Relaxed structures: La3Au on amorphous Al2O3

The learned potential PET-MAD made the oxide and the electrode by melting and quenching. DFT then relaxed the atoms toward forces of 0.1 eV/Å.

A periodic stack of oxide and electrode (Al58Au10La28O87), relaxed in r2SCAN:
183
Lattice="10.5 0 0 0 10.5 0 0 0 27.7837" pbc="T T T"
O 1.417 1.696 0.034
O 2.689 3.861 0.231
Al 2.931 5.676 0.248
O 6.337 3.358 0.364
O 9.171 4.235 0.482
O 6.634 5.832 0.566
Al 0.482 0.296 0.655
Al 5.813 1.668 0.668
O 4.077 1.201 0.774
O 1.827 9.615 0.993
Al 3.665 9.923 0.971
Al 2.762 2.362 1.06
O 1.197 5.907 1.222
Al 5.8 7.357 1.235
Al 1.244 7.744 1.212
Al 7.561 4.523 1.377
O 9.84 7.97 1.406
O 4.168 6.452 1.539
Al 10.286 5.025 1.657
O 5.056 9.133 1.794
O 10.302 0.952 2.175
O 6.322 1.063 2.276
O 8.845 5.768 2.486
O 6.742 7.391 2.749
O 2.431 2.232 2.771
Al 8.592 7.703 2.828
O 8.225 9.54 2.833
O 0.329 3.913 2.894
O 2.077 7.779 2.882
Al 6.424 9.769 2.855
O 7.375 3.817 3.014
Al 0.664 2.202 3.116
Al 3.435 6.572 3.167
Al 6.602 2.3 3.524
Al 9.366 0.262 3.643
O 2.804 4.997 3.596
Al 3.269 3.332 3.951
Al 8.23 5.12 4.152
O 7.925 1.391 4.334
O 4.911 2.565 4.292
Al 0.955 4.788 4.434
Al 1.231 8.24 4.361
O 6.14 9.193 4.51
O 10.328 9.342 4.464
O 0.127 1.423 4.571
O 4.441 7.098 4.592
O 8.449 7.126 4.56
Al 6.327 7.261 4.582
O 1.036 6.536 4.997
O 1.866 3.353 5.128
O 9.694 4.618 5.079
O 6.697 5.466 5.099
O 2.312 8.863 5.597
Al 1.162 1.878 5.986
Al 4.706 1.978 6.029
Al 7.83 1.508 6.137
Al 3.672 7.787 6.075
O 3.08 1.264 6.167
Al 6.153 9.566 6.238
Al 10.127 9.697 6.267
O 6.101 0.885 6.398
Al 8.552 7.174 6.351
O 8.634 0.022 6.563
O 7.828 3.23 6.587
O 7.014 8.022 6.613
Al 6.512 4.579 6.81
Al 0.998 6.722 6.805
O 10.118 7.971 6.819
O 4.525 9.144 6.798
O 0.913 0.23 6.872
O 4.97 3.477 6.863
Al 9.51 4.194 6.86
Al 2.712 10.157 7.022
O 0.006 2.683 7.094
O 2.731 6.804 7.215
O 8.354 5.673 7.263
O 0.406 5.286 7.562
La 3.645 4.815 8.438
La 0.293 1.419 9.091
La 6.72 6.944 9.058
La 4.653 1.114 9.534
La 10.248 5.525 9.881
La 3.108 8.397 9.885
La 7.128 3.632 10.469
Au 1.897 3.417 10.789
Au 6.276 9.215 10.879
La 9.485 9.064 11.876
La 2.167 0.497 12.14
La 4.555 3.643 12.183
La 4.925 6.942 12.32
La 9.811 2.679 12.543
La 8.125 6.109 12.78
La 5.747 0.627 13.038
La 1.545 5.89 13.007
Au 7.189 3.172 14.033
La 3.231 8.869 14.74
La 9.716 0.608 15.021
La 7.047 8.57 15.095
La 2.26 2.413 15.472
La 5.406 5.232 15.632
La 0.056 7.565 15.65
La 9.277 4.071 16.322
Au 2.111 5.337 16.259
La 6.176 1.651 16.986
Au 5.108 7.828 17.198
Au 8.321 10.136 17.686
Au 0.232 1.147 17.887
Au 3.334 1.868 18.137
La 2.573 9.263 18.394
Au 6.935 4.386 18.501
Au 0.578 6.625 18.483
La 7.938 7.308 18.694
La 3.88 5.46 18.934
La 0.984 3.64 19.385
O 3.754 7.882 20.192
Al 0.522 0.436 20.294
La 8.067 1.414 20.455
O 1.921 9.892 20.584
O 2.852 4.281 20.669
Al 0.664 6.633 20.95
O 6.812 7.46 20.898
O 0.321 2.085 21.105
Al 6.539 4.574 21.051
Al 5.089 7.365 21.242
O 9.632 10.189 21.181
O 6.417 2.829 21.457
O 4.976 5.538 21.487
O 9.633 7.289 21.706
Al 2.855 8.871 21.651
Al 7.923 6.968 22.16
O 1.889 7.408 22.175
Al 3.629 4.285 22.26
O 4.562 8.597 22.425
Al 9.583 8.958 22.369
O 7.186 0.6 22.719
Al 0.765 2.683 22.701
O 7.436 5.392 22.755
O 2.512 2.823 22.859
Al 6.09 2.063 23.042
O 0.164 4.258 23.096
O 8.005 8.455 23.155
O 2.577 9.98 23.218
O 4.856 3.457 23.443
O 3.323 5.425 23.739
O 4.758 0.915 23.762
O 10.465 1.424 23.756
Al 2.433 6.925 23.793
O 0.008 9.222 23.805
Al 4.253 9.579 23.878
Al 7.194 9.803 23.902
O 7.553 2.789 23.983
Al 3.488 2.105 24.148
Al 1.241 0.021 24.322
Al 7.519 4.529 24.299
Al 8.839 1.649 24.393
Al 0.171 5.013 24.615
O 0.884 6.644 24.69
O 3.397 8.063 24.775
O 5.82 9.325 24.923
Al 4.388 4.631 24.969
O 8.24 0.106 25.099
O 2.145 1.339 25.157
Al 0.085 8.182 25.244
O 8.983 4.854 25.275
O 6.173 4.766 25.428
O 3.578 3.195 25.593
O 1.299 9.368 25.857
O 0.713 3.932 25.991
O 9.004 2.19 26.201
O 9.343 7.771 26.31
Al 2.777 8.527 26.343
Al 2.026 2.745 26.369
Al 9.539 3.79 26.61
O 4.206 5.51 26.7
Al 5.886 9.454 26.697
Al 8.281 0.704 26.767
O 4.146 9.384 27.1
O 6.559 0.583 27.231
Al 5.776 4.836 27.171
O 2.282 7.338 27.505
O 9.417 10.235 27.689
O 6.936 8.425 27.766
Al 8.812 8.483 27.755

A periodic stack of oxide and electrode (Al58Au10La28O87), relaxed in r2SCAN:
183
Lattice="10.5 0 0 0 10.5 0 0 0 27.7262" pbc="T T T"
O 4.229 5.33 0.028
O 6.006 10.4 0.131
O 7.093 4.255 0.295
O 7.909 8.38 0.349
O 0.672 1.792 0.423
Al 5.41 4.123 0.518
O 4.894 7.81 0.547
Al 0.879 3.544 0.603
Al 2.685 5.388 0.888
O 0.781 9.736 0.93
Al 5.897 1.345 1
Al 8.158 3.573 1.447
O 9.914 4.082 1.471
O 7.603 1.826 1.633
O 2.404 3.792 1.62
Al 0.576 8.03 1.589
O 1.865 6.713 1.711
Al 0.956 0.721 1.87
Al 7.928 7.946 2.082
O 9.477 7.119 2.214
O 5.12 4.15 2.303
Al 4.809 7.68 2.302
O 4.88 1.555 2.446
O 6.49 6.976 2.495
O 2.445 1.207 2.618
Al 3.6 2.895 2.651
Al 9.657 5.405 2.741
Al 8.319 0.702 2.837
O 4.364 9.211 2.813
O 7.989 4.679 2.904
O 10.108 0.773 3.006
Al 3.858 0.261 3.133
Al 6.293 5.266 3.132
O 7.794 9.458 3.071
O 3.917 6.494 3.288
O 1.062 8.327 3.436
Al 2.057 6.752 3.542
O 0.52 5.575 3.847
O 8.179 1.377 4.44
O 3.14 3.175 4.391
O 6.023 5.553 4.827
O 4.071 0.479 4.862
Al 10.032 0.932 4.868
Al 7.74 9.174 4.938
Al 0.465 8.911 5.009
Al 4.339 6.359 5.191
O 2.427 6.522 5.246
O 9.386 9.75 5.285
O 0.052 2.551 5.354
O 1.18 10.497 5.446
Al 1.696 3.193 5.52
O 7.854 7.567 5.478
Al 4.071 2.112 5.558
Al 0.382 5.862 5.642
O 4.62 8.033 5.699
Al 7.08 1.51 5.836
O 9.127 5.087 5.845
O 6.545 10.219 5.787
O 5.673 2.474 5.903
Al 7.482 5.928 5.877
Al 4.79 9.717 5.912
O 0.331 7.586 6.187
O 1.175 4.535 6.509
O 2.617 2.106 6.633
Al 9.529 3.472 6.715
O 8.281 2.159 6.942
O 4.182 5.651 6.859
Al 1.964 0.404 7.061
O 3.605 10.016 7.25
O 6.92 5.567 7.485
La 2.792 7.485 7.514
Al 5.279 5.151 8.123
La 9.527 8.562 8.115
La 1.43 3.644 8.892
Au 0.824 0.163 9.278
La 8.623 1.773 9.309
La 8.062 5.309 9.494
La 4.175 0.097 9.614
Au 0.52 6.424 9.762
Au 7.081 9.628 9.975
La 4.722 3.67 10.872
La 5.477 7.422 11.322
La 1.954 8.486 11.268
La 1.138 1.464 12.065
La 5.929 1.113 12.205
La 9.761 4.786 12.257
La 8.915 9.024 12.318
La 2.454 4.862 12.738
La 6.584 4.603 13.142
Au 8.675 1.629 13.383
La 4.139 6.764 14.949
La 0.506 7.329 14.957
La 3.255 9.975 14.984
La 3.561 2.854 15.208
La 9.736 3.72 15.233
La 6.667 0.345 15.412
La 7.854 7.315 15.584
La 10.079 10.481 16.314
Au 1.839 5.165 16.352
Au 5.382 8.567 17.124
La 6.379 4.859 17.199
Au 8.086 2.23 17.395
Au 2.183 1.178 17.494
Au 3.693 3.858 18.027
Au 9.716 6.543 18.221
La 2.401 7.465 18.339
La 5.131 1.25 18.592
La 0.44 3.554 18.616
La 7.256 8.084 19.584
Al 8.305 5.165 19.848
O 9.164 3.757 20.435
O 4.492 7.769 20.49
O 6.116 10.182 20.542
O 1.365 7.927 20.554
O 2.524 5.371 20.727
O 6.013 2.448 20.758
Al 10.18 7.267 20.798
O 0.965 2.768 21.063
O 9.124 8.736 21.122
O 3.214 10.341 21.116
O 0.673 0.211 21.22
O 7.733 6.08 21.297
Al 3.885 6.308 21.259
Al 4.706 9.353 21.259
Al 6.845 1.077 21.406
O 3.359 2.712 21.426
Al 1.763 9.354 21.38
O 8.628 1.196 21.475
Al 2.149 1.365 21.526
Al 9.732 2.663 21.615
Al 2.125 3.999 21.663
O 5.154 5.128 21.736
Al 4.939 3.341 21.792
Al 9.577 10.236 21.858
Al 6.741 5.459 22.574
O 10.467 6.693 22.615
O 3.243 6.935 22.847
O 5.054 9.023 22.93
O 6.217 0.959 23.034
O 1.532 9.015 23.107
O 1.932 1.223 23.312
O 10.122 2.899 23.326
O 7.278 3.863 23.303
Al 1.548 7.257 23.277
O 2.115 4.141 23.454
O 4.846 3.384 23.638
O 6.327 6.844 23.664
O 9.678 10.341 23.653
Al 4.553 7.505 23.948
Al 6.222 2.337 24.185
Al 5.461 10.215 24.236
Al 0.938 10.435 24.169
Al 1.381 2.622 24.32
Al 8.738 3.453 24.275
Al 9.836 6.357 24.319
Al 3.596 4.318 24.523
O 7.117 9.623 24.821
O 7.907 1.977 24.94
O 1.008 6.673 24.882
Al 7.186 7.82 24.863
Al 8.551 0.282 25.007
O 9.267 4.906 24.983
O 4.158 5.962 25.087
O 4.241 8.955 25.146
O 5.131 1.212 25.21
O 8.884 7.615 25.262
O 0.571 1.442 25.394
O 2.901 3.014 25.567
O 1.267 9.522 25.682
O 6.123 7.522 26.225
Al 2.904 9.254 26.27
Al 3.905 1.742 26.375
O 9.391 10.21 26.499
Al 1.261 6.652 26.608
Al 4.492 6.793 26.739
O 2.792 7.528 26.835
Al 0.712 0.396 26.867
O 2.91 0.401 26.946
Al 9.253 8.471 26.856
O 1.415 5.023 27.369
O 0.063 7.535 27.542
Al 6.217 8.744 27.563
O 4.928 2.503 27.683

A periodic stack of oxide and electrode (Al58Au10La28O87), relaxed in r2SCAN:
183
Lattice="10.5 0 0 0 10.5 0 0 0 26.8439" pbc="T T T"
O 4.915 2.76 0.088
O 8.227 9.676 0.082
Al 4.062 1.205 0.199
O 6.023 7.497 0.406
Al 9.747 5.336 0.518
Al 2.498 5.779 0.618
Al 10.106 9.618 0.611
O 5.301 10.333 0.598
O 1.489 9.571 0.743
Al 6.462 3.213 0.765
O 9.141 3.629 0.78
Al 4.558 8.575 0.808
Al 7.002 0.036 0.999
O 10.179 0.832 1.042
O 7.423 1.753 1.008
O 8.561 6.428 0.982
O 0.825 5.283 1.261
Al 1.567 0.827 1.442
O 3.355 7.15 1.41
Al 6.968 6.424 1.529
O 6.119 4.801 1.666
Al 9.267 2.152 1.817
O 3.376 1.333 1.984
O 2.988 4.642 2.144
O 9.941 8.652 2.081
O 0.685 2.546 2.534
Al 1.338 4.208 2.635
O 4.434 8.964 2.608
O 7.234 9.745 2.638
Al 4.625 4.88 2.671
Al 3.511 7.544 3.114
Al 8.488 8.5 3.087
O 1.331 0.075 3.155
O 7.326 7.117 3.16
O 8.464 2.149 3.349
Al 0.645 8.988 3.416
Al 4.003 1.941 3.499
O 4.768 6.366 3.631
Al 5.677 9.698 3.586
O 5.481 0.944 3.842
O 4.858 3.53 3.763
O 1.954 7.808 3.968
Al 1.063 1.567 4.071
Al 7.177 1.555 4.31
O 0.995 4.555 4.332
O 9.664 8.749 4.435
O 2.596 2.389 4.541
Al 6.333 6.938 4.654
O 5.719 8.585 4.931
O 7.685 0.296 5.404
O 0.111 1.075 5.352
Al 5.404 3.919 5.427
O 6.728 2.793 5.491
Al 2.41 3.98 5.695
Al 10.344 4.783 5.7
Al 1.698 7.214 5.731
O 6.104 5.527 5.788
O 7.908 7.331 5.848
O 2.73 5.824 6.025
O 0.038 6.514 5.956
Al 9.645 8.098 6.098
Al 9.258 0.501 6.186
O 8.678 4.566 6.26
O 1.044 8.72 6.431
O 4.039 3.643 6.479
O 0.887 3.683 6.681
Al 7.809 3.103 6.84
Al 7.65 5.958 6.998
La 6.619 9.229 7.053
O 9.117 9.484 7.136
O 9.03 1.939 7.236
Al 1.768 9.795 7.732
Al 0.173 2.472 7.901
La 4.343 5.951 7.915
O 6.653 3.308 8.118
O 0.829 0.797 8.153
Au 4.064 9.378 8.535
La 4.712 2.075 8.614
Au 7.712 6.748 9.336
La 0.406 5.517 9.424
La 9.557 9.386 9.574
La 8.078 3.65 10.064
Au 2.961 4.214 10.073
La 1.305 1.668 10.601
La 2.582 7.977 10.612
La 6.066 8.913 10.897
Au 6.354 1.512 11.347
La 5.18 4.482 11.938
La 8.798 6.729 12.399
La 3.647 0.698 12.551
La 0.241 8.909 12.685
La 8.992 1.102 12.81
La 1.102 4.667 13.121
Au 8.494 3.988 13.556
La 3.311 7.655 13.991
Au 3.569 3.139 14.255
La 6.915 9.276 14.507
La 6.515 2.161 14.916
La 5.912 5.762 14.885
La 0.722 1.903 15.573
Au 2.104 5.53 15.931
La 0.186 8.221 15.925
La 4.037 10.424 16.278
La 9.209 4.806 16.489
Au 8.791 0.168 16.601
La 3.776 3.321 17.27
Au 6.248 4.784 17.66
O 9.653 6.826 17.754
La 3.793 7.403 17.879
La 7.489 7.975 17.914
La 0.951 0.176 18.69
Al 0.966 3.629 18.702
La 7.186 1.682 18.765
Au 5.293 9.896 19.012
Al 10.417 6.845 19.315
O 2.756 3.666 19.485
O 1.064 8.208 19.478
O 0.793 5.296 19.614
O 0.708 2.393 20.079
Al 5.472 4.914 20.109
O 9.311 0.307 20.341
O 7.078 5.788 20.383
O 9.092 7.597 20.375
O 2.399 0.539 20.573
O 8.502 3.135 20.625
Al 2.334 5.099 20.65
Al 2.562 2.315 20.771
O 4.019 5.847 20.842
Al 9.73 1.94 20.888
Al 1.635 8.301 21.134
Al 9.302 9.247 21.138
O 3.329 8.636 21.169
Al 4.034 10.465 21.166
Al 7.693 4.451 21.429
Al 7.569 7.099 21.492
O 6.035 3.839 21.621
O 4.115 1.845 21.747
O 1.691 6.57 21.671
O 2.243 3.745 21.882
Al 4.14 7.293 22.016
O 5.886 7.512 22.1
O 7.907 8.852 22.145
O 0.358 9.151 22.073
O 9.907 1.773 22.62
O 8.186 5.75 22.63
Al 5.522 2.47 22.663
Al 6.289 9.106 22.807
O 4.776 9.998 22.799
O 6.949 1.549 23.187
Al 1.127 5.944 23.206
O 10.447 4.648 23.334
Al 2.946 3.598 23.484
Al 8.555 1.198 23.688
Al 0.086 2.964 23.737
O 3.631 7.692 23.729
O 0.02 7.209 23.788
O 2.582 5.266 23.907
Al 0.191 9.053 23.892
O 4.604 3.328 24.032
O 1.739 2.408 24.144
Al 9.156 6.052 24.123
O 9.103 10.043 24.142
Al 4.282 9.413 24.502
O 6.081 8.864 24.63
O 1.672 9.806 24.612
O 9.259 2.402 24.865
O 5.303 5.945 24.953
Al 3.462 6.372 25.016
O 8.03 7.268 24.97
Al 2.268 0.96 25.059
O 3.979 0.594 25.179
Al 6.311 7.263 25.436
Al 8.575 8.889 25.424
Al 5.041 4.168 25.601
O 9.446 5.086 25.61
Al 8.576 3.585 25.924
O 10.322 8.702 25.882
O 6.872 3.915 25.997
O 1.946 6.847 26.02
O 3.705 8.659 26.086
Al 1.839 8.614 26.153
O 3.581 4.981 26.307
O 2.214 1.461 26.721
